Relaxed structures: Fm-3m Ag(111) on C2/m NiPS3(001)

8 cells of Ag(111) on 1 of NiPS3(001), with [10-1] along [100]; the film is strained by +0.5% and +0.4% in the plane and −0.1% along its normal. The learned potential PET-MAD placed the film on the substrate, for up to three pairs of terminations. DFT then relaxed up to 6 Å on each side of the interface, with the rest of the substrate held and the rest of the film rigid, and the same atoms of each slab alone.

The interface (Ag40Ni16P16S48), relaxed in r2SCAN+rVV10:
120
Lattice="5.8008 0 0 0 10.0412 0 0 0 48" pbc="T T F"
S 2.509 0.794 6.905
S 5.338 2.51 6.897
S 2.509 4.227 6.905
S 5.409 5.814 6.905
S 2.437 7.531 6.897
S 5.409 9.248 6.905
P 1.52 2.51 7.347
P 4.42 7.531 7.347
Ni 4.413 0.839 8.427
Ni 4.413 4.181 8.427
Ni 1.512 5.86 8.427
Ni 1.512 9.202 8.427
P 1.505 2.51 9.506
P 4.405 7.531 9.506
S 0.516 0.794 9.949
S 0.516 4.227 9.949
S 3.416 5.814 9.949
S 3.416 9.248 9.949
S 3.488 2.51 9.956
S 0.587 7.531 9.956
S 4.422 0.794 13.234
S 1.45 2.51 13.226
S 4.422 4.227 13.234
S 1.521 5.814 13.234
S 4.35 7.531 13.226
S 1.521 9.248 13.234
P 3.433 2.51 13.677
P 0.532 7.531 13.677
Ni 0.525 0.839 14.756
Ni 0.525 4.181 14.756
Ni 3.425 5.86 14.756
Ni 3.425 9.202 14.756
P 3.418 2.51 15.836
P 0.517 7.531 15.836
S 2.429 0.794 16.278
S 5.401 2.51 16.286
S 2.429 4.227 16.278
S 5.329 5.814 16.278
S 2.5 7.531 16.286
S 5.329 9.248 16.278
S 0.534 0.794 19.564
S 3.363 2.51 19.556
S 0.534 4.227 19.564
S 3.434 5.814 19.564
S 0.462 7.531 19.556
S 3.434 9.248 19.564
P 5.345 2.51 20.006
P 2.445 7.531 20.006
Ni 2.438 0.839 21.086
Ni 2.438 4.181 21.086
Ni 5.338 5.86 21.086
Ni 5.338 9.202 21.086
P 5.331 2.51 22.165
P 2.43 7.531 22.165
S 4.342 0.794 22.608
S 1.513 2.51 22.616
S 4.342 4.227 22.608
S 1.441 5.814 22.608
S 4.413 7.531 22.616
S 1.441 9.248 22.608
S 2.457 0.788 25.919
S 5.282 2.508 25.9
S 2.451 4.232 25.917
S 5.358 5.809 25.919
S 2.382 7.529 25.9
S 5.351 9.252 25.917
P 1.464 2.51 26.35
P 4.364 7.53 26.35
Ni 4.35 0.849 27.398
Ni 4.35 4.171 27.393
Ni 1.45 5.87 27.398
Ni 1.45 9.192 27.393
P 1.441 2.509 28.525
P 4.341 7.53 28.525
S 0.459 0.775 28.963
S 3.425 2.527 28.983
S 0.431 4.223 28.968
S 3.359 5.796 28.964
S 0.525 7.547 28.983
S 3.331 9.244 28.968
Ag 1.431 0.721 31.721
Ag 4.366 0.71 31.746
Ag 2.937 3.197 31.717
Ag 0.03 3.255 31.726
Ag 1.466 5.731 31.746
Ag 4.332 5.741 31.721
Ag 0.036 8.218 31.717
Ag 2.931 8.276 31.726
Ag 4.367 4.052 34.046
Ag 1.467 9.073 34.046
Ag 2.909 1.534 34.052
Ag 0.01 1.55 34.054
Ag 1.479 4.047 34.053
Ag 0.009 6.555 34.052
Ag 2.911 6.571 34.054
Ag 4.38 9.067 34.053
Ag 1.466 2.384 36.401
Ag 4.367 2.384 36.401
Ag 0.016 4.894 36.401
Ag 2.917 4.894 36.401
Ag 1.466 7.404 36.401
Ag 4.367 7.404 36.401
Ag 0.016 9.915 36.401
Ag 2.917 9.915 36.401
Ag 1.467 0.707 38.745
Ag 4.367 0.707 38.745
Ag 0.017 3.217 38.745
Ag 2.917 3.217 38.745
Ag 1.467 5.727 38.745
Ag 4.367 5.727 38.745
Ag 0.017 8.237 38.745
Ag 2.917 8.237 38.745
Ag 0.016 1.546 41.097
Ag 2.916 1.546 41.097
Ag 1.466 4.057 41.097
Ag 4.366 4.057 41.097
Ag 0.016 6.567 41.097
Ag 2.916 6.567 41.097
Ag 1.466 9.077 41.097
Ag 4.366 9.077 41.097

The strained slab of Fm-3m Ag(111) alone (Ag40), relaxed in r2SCAN+rVV10:
40
Lattice="5.8008 0 0 0 10.0412 0 0 0 22.4" pbc="T T F"
Ag 1.47 0.703 6.506
Ag 4.371 0.703 6.507
Ag 0.021 3.213 6.509
Ag 2.923 3.214 6.51
Ag 1.469 5.723 6.508
Ag 4.37 5.725 6.51
Ag 0.02 8.234 6.507
Ag 2.92 8.234 6.508
Ag 0.02 1.541 8.859
Ag 2.92 1.541 8.86
Ag 1.472 4.051 8.859
Ag 4.374 4.054 8.86
Ag 0.018 6.561 8.86
Ag 2.919 6.562 8.858
Ag 1.468 9.071 8.859
Ag 4.368 9.073 8.859
Ag 1.47 2.378 11.197
Ag 4.371 2.378 11.197
Ag 0.02 4.888 11.197
Ag 2.921 4.888 11.197
Ag 1.47 7.398 11.197
Ag 4.371 7.398 11.197
Ag 0.02 9.909 11.197
Ag 2.921 9.909 11.197
Ag 1.471 0.701 13.541
Ag 4.371 0.701 13.541
Ag 0.021 3.211 13.541
Ag 2.921 3.211 13.541
Ag 1.471 5.721 13.541
Ag 4.371 5.721 13.541
Ag 0.021 8.232 13.541
Ag 2.921 8.232 13.541
Ag 0.02 1.54 15.894
Ag 2.92 1.54 15.894
Ag 1.47 4.051 15.894
Ag 4.37 4.051 15.894
Ag 0.02 6.561 15.894
Ag 2.92 6.561 15.894
Ag 1.47 9.071 15.894
Ag 4.37 9.071 15.894
